Relaxed surfaces of Fe5Se5B12N12 (P-1)

Miller indices refer to the conventional cell with roughly a = 13.3 Å, b = 5.0 Å, c = 13.9 Å, alpha = 90.0°, beta = 90.0°, gamma = 79.1°. A slab's termination, or an adsorbate's site, needn't be the most stable one. Unless it was free, the lattice is the bulk crystal's, which may come from another functional.

A (001) slab (48 B, 20 Fe, 48 N and 20 Se atoms), relaxed in r2SCAN:
136
Lattice="10.0588 0 0 -2.5091 13.0348 0 0 0 24.7074" pbc="T T F"
B 0.236 1.203 7.112
B 2.751 1.203 7.114
B 5.266 1.203 7.112
B 7.781 1.203 7.114
N 1.494 1.927 7.099
N 4.009 1.927 7.101
N 6.523 1.927 7.099
N 9.038 1.927 7.101
B 1.495 3.375 7.09
B 4.01 3.376 7.091
B 6.524 3.375 7.09
B 9.039 3.376 7.091
N 0.238 4.099 7.078
N 2.752 4.099 7.099
N 5.267 4.099 7.078
N 7.782 4.099 7.099
B 0.238 5.548 7.103
B 2.753 5.548 7.112
B 5.268 5.548 7.103
B 7.782 5.548 7.112
N -1.019 6.272 7.122
N 1.496 6.272 7.117
N 4.011 6.272 7.122
N 6.525 6.272 7.117
B -1.018 7.721 7.148
B 1.497 7.721 7.146
B 4.011 7.721 7.148
B 6.526 7.721 7.146
B -1.016 12.066 7.149
B 1.499 12.066 7.149
B 4.013 12.066 7.149
B 6.528 12.066 7.149
N -2.273 12.79 7.136
N 0.242 12.789 7.136
N 2.756 12.79 7.136
N 5.271 12.789 7.136
N 0.24 8.444 7.155
N 2.754 8.444 7.162
N 5.269 8.444 7.155
N 7.784 8.444 7.162
B 0.24 9.893 7.165
B 2.755 9.893 7.168
B 5.27 9.893 7.165
B 7.784 9.893 7.168
N -1.017 10.617 7.166
N 1.498 10.617 7.164
N 4.013 10.617 7.166
N 6.527 10.617 7.164
Se 2.663 1.274 10.635
Se 7.692 1.274 10.635
Se 0.19 3.922 10.662
Se 5.219 3.922 10.662
Se 2.571 6.586 10.713
Se 7.601 6.586 10.713
Se 2.488 11.72 10.792
Se 7.517 11.72 10.792
Se -0.166 9.16 10.962
Se 4.863 9.16 10.962
Fe 3.961 2.537 12.136
Fe 8.99 2.537 12.136
Fe 3.926 5.259 12.12
Fe 8.955 5.259 12.12
Fe 1.312 0.042 12.182
Fe 6.341 0.042 12.182
Fe 1.376 2.519 12.255
Fe 6.405 2.519 12.255
Fe 1.192 7.741 12.349
Fe 6.221 7.741 12.349
Fe 1.329 5.293 12.358
Fe 6.358 5.293 12.358
Fe 1.145 10.516 12.452
Fe 6.174 10.516 12.452
Fe 1.209 12.993 12.526
Fe 6.238 12.993 12.526
Fe -1.405 7.776 12.587
Fe 3.624 7.776 12.587
Fe -1.441 10.498 12.571
Fe 3.589 10.498 12.571
Se 2.687 3.875 13.745
Se 7.716 3.875 13.745
Se 0.032 1.315 13.915
Se 5.062 1.315 13.915
Se -0.051 6.449 13.994
Se 4.978 6.449 13.994
Se 2.331 9.113 14.045
Se 7.36 9.113 14.045
Se -0.142 11.761 14.072
Se 4.887 11.761 14.072
N 1.023 2.418 17.543
N 3.537 2.418 17.542
N 6.052 2.418 17.543
N 8.566 2.418 17.542
B -0.235 3.141 17.539
B 2.28 3.142 17.542
B 4.795 3.141 17.539
B 7.309 3.142 17.542
N -0.234 4.591 17.546
N 4.795 4.591 17.546
N 2.279 0.246 17.572
N 4.793 0.245 17.572
N 7.308 0.246 17.572
N 9.823 0.245 17.572
B 1.022 0.969 17.559
B 3.537 0.969 17.558
B 6.051 0.969 17.559
B 8.566 0.969 17.558
N 2.281 4.591 17.552
N 7.31 4.591 17.552
B 1.024 5.314 17.561
B 3.538 5.314 17.559
B 6.053 5.314 17.561
B 8.568 5.314 17.559
N 1.024 6.763 17.591
N 3.539 6.763 17.586
N 6.054 6.763 17.591
N 8.568 6.763 17.586
B -0.233 7.487 17.596
B 2.282 7.487 17.604
B 4.797 7.487 17.596
B 7.311 7.487 17.604
N -0.232 8.935 17.609
N 2.283 8.935 17.63
N 4.797 8.935 17.609
N 7.312 8.935 17.63
B -1.489 9.659 17.616
B 1.026 9.659 17.618
B 3.54 9.659 17.616
B 6.055 9.659 17.618
N -1.489 11.108 17.607
N 1.026 11.108 17.609
N 3.541 11.108 17.607
N 6.056 11.108 17.609
B -0.231 11.832 17.594
B 2.284 11.832 17.596
B 4.798 11.832 17.594
B 7.313 11.832 17.596
